Relaxed structures from a DFT study of As on Zn's site in MgZnO2 (Pmc21)

They can include metastable forms and reference structures, such as a clean host or a free molecule. Learned potentials proposed many of the starting structures, and made any amorphous part.

A periodic cell (16 Mg, 32 O and 16 Zn atoms), relaxed in r2SCAN:
64
Lattice="-6.5291 5.614 5.1527 -6.5291 5.614 -5.1527 -6.5291 -5.614 5.1527" pbc="T T T"
Mg -9.794 4.656 -2.574
Mg -6.529 4.656 -2.575
O -8.161 3.752 -1.989
O -4.897 3.752 -1.989
O -9.793 6.527 -1.97
Mg -13.058 0.959 0.002
Mg -9.794 0.959 0.002
Mg -6.529 0.959 0.002
Mg -3.264 0.959 0.002
Zn -11.426 3.748 0.002
Zn -8.162 3.748 0.002
Zn -4.897 3.748 0.002
Mg -13.058 6.573 0.002
Mg -9.794 6.573 0.002
Zn -11.426 9.362 0.002
O -11.426 1.862 0.588
O -8.162 1.862 0.588
O -4.897 1.862 0.588
O -13.058 4.701 0.606
O -9.794 4.701 0.606
O -6.529 4.701 0.606
O -11.426 7.476 0.588
O -13.058 10.315 0.606
Mg -9.794 -0.958 2.578
Mg -6.529 -0.958 2.578
Zn -14.69 1.866 2.579
Zn -11.426 1.866 2.579
Zn -8.161 1.866 2.579
Zn -4.897 1.866 2.579
Mg -16.323 4.655 2.578
Mg -13.058 4.656 2.578
Mg -9.794 4.656 2.578
Mg -6.529 4.656 2.578
Zn -14.69 7.48 2.579
Zn -11.426 7.48 2.579
O -8.161 -1.862 3.164
O -4.897 -1.862 3.164
O -13.058 0.913 3.183
O -9.793 0.913 3.182
O -6.529 0.913 3.183
O -14.69 3.752 3.164
O -11.426 3.751 3.164
O -8.161 3.752 3.164
O -4.897 3.752 3.164
O -16.322 6.527 3.182
O -13.058 6.527 3.183
O -9.793 6.527 3.182
Zn -8.162 -1.866 5.155
Mg -13.058 0.959 5.155
Mg -9.794 0.959 5.154
Zn -14.691 3.748 5.155
Zn -11.426 3.748 5.155
Zn -8.162 3.748 5.155
O -8.161 -3.752 5.741
O -14.69 1.862 5.741
O -11.426 1.862 5.741
O -8.161 1.862 5.741
O -9.794 -0.913 5.759
O -16.323 4.701 5.759
O -13.058 4.701 5.758
O -9.794 4.701 5.759
Zn -14.69 1.866 7.732
Zn -11.426 1.866 7.731
O -13.058 0.913 8.335

A periodic cell (1 As, 16 Mg, 32 O and 15 Zn atoms, charge +3), relaxed in r2SCAN:
64
Lattice="-6.5291 5.614 5.1527 -6.5291 5.614 -5.1527 -6.5291 -5.614 5.1527" pbc="T T T"
Mg -6.519 4.571 -2.598
O -4.899 3.75 -1.97
O -8.158 3.76 -1.991
O -9.786 6.499 -1.951
Zn -11.428 3.918 -0.085
Mg -9.727 0.916 -0.04
Mg -6.515 0.97 -0.017
Mg -3.282 0.97 -0.016
Zn -4.9 3.733 0.017
Zn -8.157 3.751 -0.016
Mg -13.058 6.574 0.023
Mg -9.797 6.573 0.023
Zn -11.428 9.348 -0.012
O -8.169 1.862 0.594
O -4.899 1.86 0.612
O -13.053 4.672 0.618
O -9.802 4.671 0.618
O -6.537 4.705 0.584
O -11.428 7.478 0.59
O -13.049 10.326 0.615
O -11.427 1.813 0.84
Zn -14.894 1.965 2.514
Zn -7.96 1.964 2.513
Mg -9.808 -1.043 2.555
Mg -6.548 -0.963 2.553
Mg -3.249 -0.963 2.554
As -11.427 1.845 2.567
Zn -4.898 1.861 2.591
Mg -13.124 4.68 2.567
Mg -9.731 4.68 2.567
Mg -6.51 4.667 2.567
Zn -14.678 7.486 2.575
Zn -11.427 7.484 2.567
O -4.898 -1.875 3.142
O -12.829 1.024 3.125
O -10.024 1.024 3.124
O -11.427 3.492 3.056
O -8.168 -1.853 3.161
O -6.538 0.885 3.201
O -4.898 3.742 3.161
O -14.703 3.754 3.173
O -8.151 3.753 3.172
O -16.333 6.547 3.171
O -13.049 6.517 3.172
O -9.806 6.516 3.172
Mg -6.599 -4.698 5.115
Zn -8.169 -1.863 5.137
Mg -13.068 0.961 5.246
Mg -9.787 0.961 5.245
Zn -14.715 3.741 5.165
Zn -8.141 3.742 5.163
Zn -11.427 3.762 5.353
O -8.158 -3.752 5.747
O -9.79 -0.909 5.736
O -14.692 1.865 5.735
O -11.428 1.869 5.708
O -8.164 1.866 5.734
O -13.063 4.697 5.718
O -9.792 4.698 5.719
O -16.336 4.713 5.768
Mg -9.816 -0.948 7.719
Zn -14.706 1.873 7.729
Zn -11.427 1.858 7.72
O -13.05 0.934 8.326

A periodic cell (1 As, 16 Mg, 32 O and 15 Zn atoms, charge +1), relaxed in r2SCAN:
64
Lattice="-6.5291 5.614 5.1527 -6.5291 5.614 -5.1527 -6.5291 -5.614 5.1527" pbc="T T T"
Mg -6.559 4.586 -2.584
Mg -9.801 4.651 -2.563
O -8.189 3.732 -1.977
O -4.896 3.774 -1.973
O -9.821 6.514 -1.955
Mg -13.076 0.948 0.019
Mg -9.774 0.949 0.016
Mg -6.525 0.966 0.011
Mg -3.265 0.967 0.012
Zn -8.154 3.749 0.004
Zn -4.896 3.749 0.019
Zn -11.424 3.802 0.001
Mg -13.049 6.582 0.012
Mg -9.801 6.583 0.011
Zn -11.424 9.351 0.011
O -8.163 1.866 0.595
O -4.895 1.865 0.595
O -13.057 4.7 0.609
O -9.791 4.701 0.608
O -6.532 4.691 0.633
O -11.425 7.479 0.616
O -13.054 10.316 0.609
O -11.423 1.87 0.792
Mg -9.764 -1.024 2.569
Mg -6.518 -0.962 2.588
Zn -14.782 1.891 2.57
Zn -8.068 1.894 2.568
Zn -4.897 1.871 2.58
Mg -16.332 4.654 2.602
Mg -13.101 4.716 2.569
Mg -9.743 4.719 2.568
Mg -6.515 4.656 2.605
Zn -14.71 7.474 2.594
Zn -11.424 7.491 2.601
As -11.427 1.854 2.727
O -11.419 3.817 3.119
O -8.133 -1.876 3.176
O -4.896 -1.9 3.184
O -13.177 0.863 3.174
O -9.689 0.878 3.166
O -6.504 0.901 3.198
O -4.894 3.744 3.182
O -14.685 3.758 3.175
O -8.162 3.759 3.176
O -16.351 6.531 3.204
O -13.066 6.553 3.197
O -9.782 6.555 3.198
Zn -8.165 -1.865 5.158
Mg -13.1 0.928 5.187
Mg -9.754 0.931 5.186
Zn -14.688 3.746 5.165
Zn -8.162 3.747 5.166
Zn -11.424 3.774 5.188
O -8.157 -3.747 5.749
O -11.427 1.852 5.666
O -9.789 -0.921 5.781
O -14.697 1.866 5.759
O -8.154 1.865 5.756
O -16.324 4.704 5.763
O -13.052 4.701 5.76
O -9.797 4.701 5.762
Zn -14.669 1.864 7.749
Zn -11.425 1.858 7.682
O -13.027 0.92 8.359

A periodic cell (1 As, 16 Mg, 32 O and 15 Zn atoms, charge +2, atomic moments summing to 0.8 μB), relaxed in r2SCAN:
64
Lattice="-6.5291 5.614 5.1527 -6.5291 5.614 -5.1527 -6.5291 -5.614 5.1527" pbc="T T T"
Mg -6.538 4.595 -2.599
O -8.171 3.756 -1.992
O -4.898 3.768 -1.984
O -9.796 6.517 -1.964
Mg -9.758 0.941 -0.018
Mg -6.523 0.973 -0.004
Mg -3.275 0.971 -0.003
Zn -4.899 3.746 0.006
Zn -11.428 3.845 -0.039
Zn -8.158 3.753 -0.011
Mg -13.054 6.581 0.008
Mg -9.802 6.581 0.008
Zn -11.428 9.357 -0.009
O -8.17 1.87 0.589
O -4.899 1.871 0.598
O -13.056 4.69 0.605
O -9.8 4.69 0.604
O -6.536 4.704 0.597
O -11.428 7.486 0.594
O -13.055 10.327 0.604
O -11.429 1.862 0.822
Zn -14.813 1.926 2.542
Zn -8.042 1.928 2.542
Mg -9.788 -1.018 2.553
Mg -6.534 -0.956 2.564
Mg -3.264 -0.957 2.564
As -11.427 1.853 2.646
Zn -4.898 1.872 2.579
Mg -13.114 4.699 2.559
Mg -9.742 4.7 2.559
Mg -6.517 4.666 2.575
Zn -14.689 7.485 2.58
Zn -11.428 7.49 2.576
O -13.016 0.966 3.13
O -9.838 0.968 3.13
O -11.427 3.653 3.083
O -8.156 -1.857 3.161
O -4.899 -1.883 3.163
O -6.529 0.905 3.188
O -4.899 3.749 3.164
O -14.696 3.759 3.168
O -8.159 3.761 3.168
O -16.343 6.548 3.179
O -13.055 6.536 3.181
O -9.8 6.537 3.182
Mg -6.57 -4.673 5.135
Zn -8.168 -1.861 5.142
Mg -13.084 0.953 5.209
Mg -9.773 0.953 5.21
Zn -14.7 3.749 5.157
Zn -8.155 3.748 5.157
Zn -11.429 3.766 5.247
O -8.158 -3.744 5.742
O -9.791 -0.911 5.749
O -14.698 1.87 5.74
O -11.429 1.865 5.681
O -8.159 1.87 5.74
O -13.055 4.7 5.733
O -9.801 4.699 5.732
O -16.329 4.713 5.756
Mg -9.809 -0.949 7.728
Zn -14.696 1.873 7.733
Zn -11.428 1.864 7.693
O -13.042 0.935 8.332

A periodic cell (1 As, 16 Mg, 32 O and 15 Zn atoms, charge +2, atomic moments summing to 0.8 μB), relaxed in r2SCAN:
64
Lattice="-6.5291 5.614 5.1527 -6.5291 5.614 -5.1527 -6.5291 -5.614 5.1527" pbc="T T T"
Mg -6.522 4.598 -2.58
O -4.89 3.749 -1.975
O -8.157 3.751 -1.983
O -9.777 6.504 -1.956
Zn -11.421 3.83 -0.067
Mg -9.743 0.921 -0.041
Mg -6.517 0.963 0.003
Mg -3.268 0.959 0.001
Zn -8.159 3.743 0
Zn -4.888 3.727 0.012
Mg -13.045 6.561 0.016
Mg -9.793 6.558 0.018
Zn -11.422 9.349 0.002
O -8.168 1.855 0.602
O -4.891 1.854 0.612
O -13.039 4.672 0.622
O -9.803 4.669 0.623
O -6.527 4.687 0.591
O -11.418 7.472 0.594
O -13.048 10.317 0.62
O -11.428 1.855 0.688
Zn -14.796 1.913 2.549
Mg -9.786 -1.022 2.572
Mg -6.531 -0.968 2.558
Mg -3.246 -0.965 2.557
As -11.409 1.821 2.582
Zn -8.049 1.905 2.557
Zn -4.889 1.855 2.595
Mg -6.512 4.643 2.568
Mg -13.105 4.681 2.578
Mg -9.738 4.678 2.579
Zn -14.677 7.482 2.582
Zn -11.422 7.481 2.575
O -4.888 -1.88 3.138
O -11.426 3.589 3.108
O -8.15 -1.866 3.168
O -6.528 0.888 3.194
O -12.946 0.979 3.165
O -9.865 0.961 3.181
O -14.691 3.743 3.172
O -8.15 3.741 3.173
O -4.891 3.736 3.172
O -16.324 6.528 3.163
O -13.046 6.523 3.187
O -9.796 6.521 3.186
Mg -6.575 -4.698 5.111
Zn -8.153 -1.874 5.151
Mg -13.063 0.948 5.236
Mg -9.773 0.944 5.245
Zn -14.705 3.738 5.161
Zn -8.139 3.733 5.163
Zn -11.424 3.743 5.271
O -8.147 -3.761 5.75
O -9.781 -0.931 5.749
O -14.692 1.859 5.738
O -11.419 1.854 5.722
O -8.146 1.857 5.745
O -13.056 4.689 5.728
O -9.789 4.685 5.726
O -16.325 4.706 5.772
Mg -9.802 -0.969 7.724
Zn -14.696 1.866 7.729
Zn -11.424 1.851 7.722
O -13.051 0.911 8.316

A periodic cell (1 As, 16 Mg, 32 O and 15 Zn atoms, charge +1), relaxed in r2SCAN:
64
Lattice="-6.5291 5.614 5.1527 -6.5291 5.614 -5.1527 -6.5291 -5.614 5.1527" pbc="T T T"
Mg -6.6 4.562 -2.585
O -8.217 3.666 -1.993
O -4.911 3.767 -1.99
O -9.873 6.511 -1.972
Mg -9.764 0.944 -0.021
Mg -13.077 0.954 0.022
Mg -6.525 0.956 -0.017
Mg -3.273 0.96 0.016
Zn -8.149 3.748 -0.018
Zn -4.909 3.745 0.003
Zn -11.412 3.82 -0.029
Mg -9.808 6.586 -0.01
Zn -11.424 9.355 0.004
O -8.159 1.858 0.576
O -4.908 1.864 0.582
O -13.05 4.687 0.605
O -9.781 4.705 0.591
O -11.438 7.48 0.599
O -13.057 10.315 0.603
O -6.535 4.667 0.654
O -11.388 1.892 0.751
Zn -8.063 1.927 2.537
Mg -9.722 4.716 2.548
Mg -9.796 -0.981 2.566
Mg -6.535 -0.959 2.564
Mg -3.273 -0.968 2.584
Zn -14.793 1.861 2.578
Zn -4.924 1.876 2.566
Mg -13.075 4.665 2.565
Mg -6.509 4.672 2.616
Zn -14.71 7.425 2.568
Zn -11.427 7.484 2.58
As -11.457 1.847 2.661
O -9.779 0.996 3.118
O -11.356 3.719 3.09
O -4.912 -1.895 3.161
O -8.166 -1.843 3.169
O -6.539 0.903 3.183
O -14.687 3.745 3.162
O -4.892 3.745 3.176
O -8.15 3.766 3.176
O -16.365 6.512 3.172
O -13.056 6.513 3.171
O -9.8 6.544 3.201
O -13.369 0.74 3.259
Zn -8.164 -1.866 5.152
Mg -13.141 0.908 5.194
Mg -9.789 0.95 5.17
Mg -6.529 0.955 5.154
Zn -14.701 3.74 5.154
Zn -8.161 3.743 5.161
Zn -11.423 3.755 5.203
O -8.165 -3.743 5.744
O -9.796 -0.912 5.74
O -11.46 1.844 5.668
O -8.17 1.854 5.728
O -13.052 4.69 5.733
O -14.725 1.879 5.782
O -16.327 4.712 5.761
O -9.801 4.688 5.753
Mg -9.801 -0.975 7.718
Zn -11.438 1.857 7.68
Zn -14.699 1.882 7.76
O -13.047 0.94 8.363

A periodic cell (1 As, 16 Mg, 32 O and 15 Zn atoms, charge +1), relaxed in r2SCAN:
64
Lattice="-6.5291 5.614 5.1527 -6.5291 5.614 -5.1527 -6.5291 -5.614 5.1527" pbc="T T T"
Mg -6.516 4.67 -2.555
O -8.148 3.781 -1.99
O -4.898 3.765 -1.999
O -9.753 6.536 -1.977
Mg -9.761 0.927 -0.185
O -11.427 1.865 -0.231
Zn -11.433 3.782 -0.139
Mg -6.535 0.985 -0.001
Mg -3.261 0.984 -0.002
Zn -8.215 3.732 0
Zn -4.899 3.734 -0.009
Mg -13.045 6.557 -0.003
Mg -9.809 6.557 -0.002
Zn -11.427 9.377 0.008
O -8.209 1.842 0.599
O -4.897 1.86 0.607
O -13.023 4.685 0.634
O -9.837 4.684 0.633
O -6.551 4.652 0.557
O -11.427 7.489 0.569
O -13.051 10.359 0.627
Mg -6.566 -0.928 2.522
Mg -3.232 -0.929 2.524
Mg -6.545 4.584 2.525
Zn -14.622 7.515 2.543
Mg -9.809 -0.946 2.596
As -11.426 1.844 2.552
Zn -14.703 1.882 2.568
Zn -8.151 1.883 2.568
Zn -4.897 1.855 2.588
Mg -13.069 4.659 2.6
Mg -9.789 4.659 2.598
Zn -11.428 7.499 2.554
O -4.9 -1.733 3.018
O -16.196 6.46 2.997
O -8.177 -1.832 3.164
O -6.57 0.923 3.174
O -14.669 3.723 3.163
O -8.187 3.725 3.162
O -4.899 3.74 3.168
O -13.02 6.522 3.185
O -9.835 6.521 3.184
O -12.863 1.019 3.328
O -9.99 1.018 3.329
O -11.428 3.528 3.26
Mg -6.563 -4.689 4.967
Zn -8.116 -1.884 5.154
Zn -14.718 3.757 5.151
Zn -8.137 3.757 5.151
Mg -13.048 0.968 5.387
Mg -9.806 0.967 5.388
Zn -11.427 3.73 5.376
O -9.776 -0.963 5.714
O -14.731 1.882 5.712
O -8.123 1.881 5.709
O -13.084 4.719 5.704
O -9.77 4.718 5.706
O -8.115 -3.776 5.75
O -16.332 4.746 5.779
O -11.427 1.873 5.894
Mg -9.782 -1.029 7.68
Zn -14.761 1.901 7.699
Zn -11.426 1.868 7.957
O -13.187 0.845 8.15

A periodic cell (1 As, 40 Mg, 80 O and 39 Zn atoms, charge +3), relaxed in r2SCAN:
160
Lattice="13.0582 0 0 6.5291 5.614 -10.3053 6.5291 11.228 5.1527" pbc="T T T"
O 8.162 7.413 -9.426
Zn 11.637 7.585 -7.77
Zn 17.738 7.591 -7.768
Mg 6.533 4.557 -7.728
Mg 9.789 4.555 -7.728
Mg 13.064 4.633 -7.723
Mg 16.315 4.635 -7.722
As 8.161 7.451 -7.7
Zn 14.685 7.479 -7.704
Mg 9.862 10.309 -7.708
Mg 13.082 10.307 -7.703
Mg 16.296 10.309 -7.702
Mg 19.518 10.31 -7.706
O 21.219 9.103 -7.233
O 13.052 6.504 -7.089
O 16.324 6.507 -7.09
O 6.757 6.636 -7.142
O 9.564 6.634 -7.141
O 11.434 9.369 -7.11
O 14.689 9.353 -7.122
O 17.944 9.373 -7.108
O 19.598 12.134 -7.099
O 22.837 12.133 -7.1
O 13.06 12.162 -7.106
O 16.315 12.165 -7.106
Zn 14.686 3.736 -5.158
Zn 14.688 14.966 -5.168
Zn 4.878 3.724 -5.122
Zn 8.16 3.714 -5.112
Zn 11.441 3.721 -5.121
Mg 13.072 6.552 -5.11
Mg 16.306 6.552 -5.111
Zn 11.465 9.365 -5.1
Zn 14.688 9.358 -5.124
Zn 17.913 9.365 -5.097
Mg 13.068 12.203 -5.131
Mg 16.314 12.203 -5.131
Mg 19.581 12.213 -5.125
Mg 22.859 12.213 -5.126
Zn 17.959 14.971 -5.142
Zn 21.22 14.975 -5.132
Zn 24.477 14.972 -5.146
Mg 6.518 6.563 -5.005
Mg 9.805 6.562 -5.005
Zn 8.16 9.376 -4.851
O 6.525 4.69 -4.553
O 9.796 4.689 -4.553
O 8.161 7.475 -4.569
O 11.435 7.474 -4.568
O 17.945 7.473 -4.569
O 9.804 10.314 -4.558
O 19.575 10.314 -4.558
O 13.063 4.682 -4.533
O 16.313 4.682 -4.533
O 14.689 7.476 -4.543
O 13.067 10.328 -4.53
O 16.31 10.327 -4.53
O 11.435 13.105 -4.542
O 14.691 13.115 -4.534
O 17.946 13.104 -4.541
O 21.221 13.094 -4.549
O 13.069 15.941 -4.509
O 16.309 15.941 -4.509
O 19.579 15.931 -4.533
O 22.859 15.932 -4.533
Zn 14.691 1.844 -2.619
Zn 4.901 1.854 -2.575
Zn 8.163 1.853 -2.559
Zn 11.428 1.851 -2.576
Mg 6.526 4.626 -2.567
Mg 9.797 4.625 -2.566
Mg 13.058 4.638 -2.577
Mg 16.322 4.639 -2.577
Mg 13.069 10.278 -2.551
Mg 16.311 10.277 -2.551
Zn 11.436 13.1 -2.555
Zn 14.693 13.076 -2.55
Zn 17.955 13.097 -2.554
Zn 21.226 13.094 -2.563
Zn 8.163 7.461 -2.501
Zn 11.456 7.475 -2.545
Zn 14.689 7.483 -2.549
Zn 17.924 7.476 -2.547
Mg 9.824 10.287 -2.547
Mg 19.558 10.286 -2.546
O 4.887 3.735 -1.972
O 8.161 3.741 -1.972
O 11.435 3.733 -1.974
O 14.69 3.712 -1.953
O 6.518 6.512 -1.995
O 9.806 6.51 -1.993
O 13.067 6.498 -1.951
O 16.313 6.499 -1.952
O 8.163 9.37 -2.043
O 11.438 9.353 -1.987
O 14.69 9.356 -1.969
O 17.943 9.353 -1.987
O 9.804 12.154 -1.975
O 13.059 12.152 -1.951
O 16.327 12.152 -1.951
O 19.586 12.153 -1.976
O 11.426 15.002 -1.959
O 14.69 14.983 -1.951
O 17.953 15 -1.958
O 21.219 14.976 -1.981
Zn 14.69 3.932 -0.053
Mg 3.334 0.907 -0.023
Mg 6.546 0.945 -0.002
Mg 9.778 0.946 -0.002
Mg 12.989 0.908 -0.021
Zn 8.164 3.746 0.013
Zn 4.92 3.756 -0.008
Zn 11.405 3.756 -0.011
Mg 6.526 6.566 -0.003
Mg 9.797 6.566 0
Mg 13.05 6.582 0.018
Mg 16.33 6.582 0.018
Zn 14.69 9.349 0.02
Zn 8.166 9.364 -0.018
Zn 11.434 9.353 0.013
Zn 17.948 9.351 0.013
Mg 9.798 12.181 -0.008
Mg 13.059 12.169 0.022
Mg 16.324 12.168 0.022
Mg 19.587 12.178 -0.01
O 4.889 1.86 0.62
O 8.162 1.861 0.622
O 11.434 1.861 0.621
O 3.263 4.674 0.649
O 6.526 4.693 0.627
O 9.8 4.693 0.628
O 13.059 4.675 0.649
O 8.162 7.475 0.565
O 11.421 7.466 0.606
O 14.69 7.453 0.609
O 17.96 7.464 0.605
O 9.793 10.308 0.587
O 13.059 10.297 0.618
O 16.323 10.296 0.617
O 19.592 10.305 0.585
O 11.424 13.079 0.603
O 14.692 13.075 0.61
O 17.961 13.076 0.603
O 21.22 13.082 0.579
Zn 4.901 7.495 2.594
Zn 8.156 7.497 2.565
Zn 11.418 7.497 2.594
Zn 14.688 7.505 2.594
Mg 6.529 10.266 2.556
Mg 9.792 10.267 2.558
Mg 13.058 10.267 2.588
Mg 16.322 10.267 2.587
O 8.16 9.378 3.166
O 11.417 9.375 3.182
O 14.69 9.37 3.187
O 17.962 9.374 3.18
O 9.775 12.145 3.204
O 13.051 12.142 3.194
O 16.332 12.142 3.194
O 19.608 12.143 3.206

A periodic cell (40 Mg, 80 O and 40 Zn atoms), relaxed in r2SCAN:
160
Lattice="13.0582 0 0 6.5291 5.614 -10.3053 6.5291 11.228 5.1527" pbc="T T T"
Mg 6.528 4.658 -7.729
Mg 9.793 4.658 -7.729
Mg 13.058 4.658 -7.729
Mg 16.322 4.659 -7.729
Zn 8.157 7.485 -7.729
Zn 11.423 7.486 -7.729
Zn 14.687 7.486 -7.729
Zn 17.952 7.486 -7.729
Mg 9.793 10.272 -7.727
Mg 13.057 10.272 -7.726
Mg 16.322 10.272 -7.727
Mg 19.587 10.271 -7.726
O 6.526 6.532 -7.128
O 9.79 6.532 -7.128
O 13.055 6.532 -7.128
O 16.319 6.532 -7.128
O 11.425 9.367 -7.137
O 14.69 9.367 -7.137
O 17.954 9.367 -7.137
O 21.219 9.367 -7.137
O 13.055 12.144 -7.124
O 16.32 12.144 -7.124
O 19.584 12.144 -7.123
O 22.849 12.144 -7.123
Zn 4.897 3.748 -5.153
Zn 8.162 3.748 -5.153
Zn 11.426 3.748 -5.153
Zn 14.691 3.748 -5.153
Mg 6.528 6.569 -5.155
Mg 9.792 6.569 -5.155
Mg 13.057 6.569 -5.155
Mg 16.321 6.569 -5.155
Mg 13.058 12.184 -5.151
Mg 16.322 12.184 -5.15
Mg 19.587 12.184 -5.15
Zn 14.685 14.972 -5.15
Zn 17.95 14.972 -5.15
Zn 21.215 14.972 -5.15
Zn 8.158 9.359 -5.144
Zn 11.422 9.359 -5.144
Zn 14.687 9.359 -5.145
Zn 17.951 9.359 -5.145
Mg 22.851 12.184 -5.15
Zn 24.479 14.972 -5.15
O 8.16 7.474 -4.567
O 11.425 7.474 -4.567
O 14.689 7.474 -4.567
O 17.954 7.474 -4.567
O 11.426 13.089 -4.56
O 14.69 13.089 -4.56
O 17.955 13.089 -4.56
O 21.219 13.089 -4.56
O 6.529 4.697 -4.549
O 9.794 4.697 -4.549
O 13.058 4.697 -4.549
O 16.323 4.697 -4.549
O 9.791 10.312 -4.546
O 13.055 10.311 -4.545
O 16.32 10.312 -4.546
O 19.584 10.311 -4.545
O 13.054 15.923 -4.549
O 16.318 15.924 -4.549
O 19.583 15.923 -4.549
O 22.848 15.924 -4.549
Zn 4.902 1.869 -2.57
Zn 8.166 1.869 -2.57
Zn 11.431 1.869 -2.57
Zn 14.695 1.869 -2.57
Mg 6.529 4.659 -2.576
Mg 9.793 4.659 -2.577
Mg 13.058 4.659 -2.576
Mg 16.323 4.659 -2.577
Zn 8.155 7.486 -2.578
Zn 11.42 7.486 -2.578
Zn 14.684 7.486 -2.578
Zn 17.949 7.486 -2.578
Mg 9.794 10.271 -2.573
Mg 13.058 10.271 -2.573
Mg 16.323 10.272 -2.573
Mg 19.587 10.271 -2.573
Zn 11.432 13.094 -2.568
Zn 14.696 13.094 -2.568
Zn 17.961 13.094 -2.568
Zn 21.225 13.095 -2.568
O 4.897 3.754 -1.988
O 8.162 3.754 -1.988
O 11.426 3.754 -1.988
O 14.691 3.754 -1.988
O 6.524 6.533 -1.975
O 9.789 6.533 -1.975
O 13.053 6.533 -1.975
O 16.318 6.533 -1.975
O 8.161 9.366 -1.985
O 11.426 9.366 -1.985
O 14.691 9.366 -1.985
O 17.955 9.366 -1.985
O 9.799 12.143 -1.968
O 13.063 12.143 -1.968
O 16.328 12.143 -1.968
O 19.592 12.143 -1.968
O 11.425 14.98 -1.99
O 14.69 14.98 -1.99
O 17.954 14.98 -1.99
O 21.219 14.98 -1.99
Mg 3.265 0.955 0.001
Mg 6.53 0.954 0.001
Mg 9.794 0.955 0.001
Mg 13.059 0.954 0.001
Zn 4.902 3.748 0.002
Zn 8.166 3.748 0.002
Zn 11.431 3.748 0.002
Zn 14.696 3.748 0.002
Mg 6.53 6.569 -0.002
Mg 9.794 6.57 -0.001
Mg 13.059 6.569 -0.002
Mg 16.323 6.57 -0.001
Zn 8.167 9.358 0.005
Zn 11.431 9.358 0.006
Zn 14.696 9.358 0.006
Zn 17.96 9.358 0.006
Mg 9.796 12.184 0.005
Mg 13.061 12.184 0.004
Mg 16.325 12.184 0.005
Mg 19.59 12.184 0.004
O 1.633 1.863 0.586
O 4.898 1.863 0.586
O 8.162 1.863 0.586
O 11.427 1.863 0.586
O 3.269 4.698 0.605
O 6.533 4.698 0.606
O 9.798 4.698 0.605
O 13.062 4.698 0.606
O 8.162 7.474 0.588
O 11.427 7.474 0.588
O 14.691 7.474 0.588
O 17.956 7.474 0.588
O 9.798 10.311 0.606
O 13.063 10.31 0.606
O 16.327 10.311 0.606
O 19.592 10.31 0.606
O 11.429 13.092 0.59
O 14.693 13.092 0.59
O 17.958 13.092 0.59
O 21.222 13.092 0.59
Zn 4.894 7.481 2.578
Zn 8.158 7.481 2.578
Zn 11.423 7.481 2.578
Zn 14.687 7.481 2.578
Mg 6.529 10.271 2.579
Mg 9.793 10.271 2.578
Mg 13.058 10.271 2.579
Mg 16.322 10.271 2.578
O 8.161 9.364 3.165
O 11.425 9.364 3.165
O 14.69 9.364 3.165
O 17.954 9.364 3.165
O 9.798 12.144 3.181
O 13.062 12.143 3.181
O 16.327 12.144 3.181
O 19.591 12.144 3.181
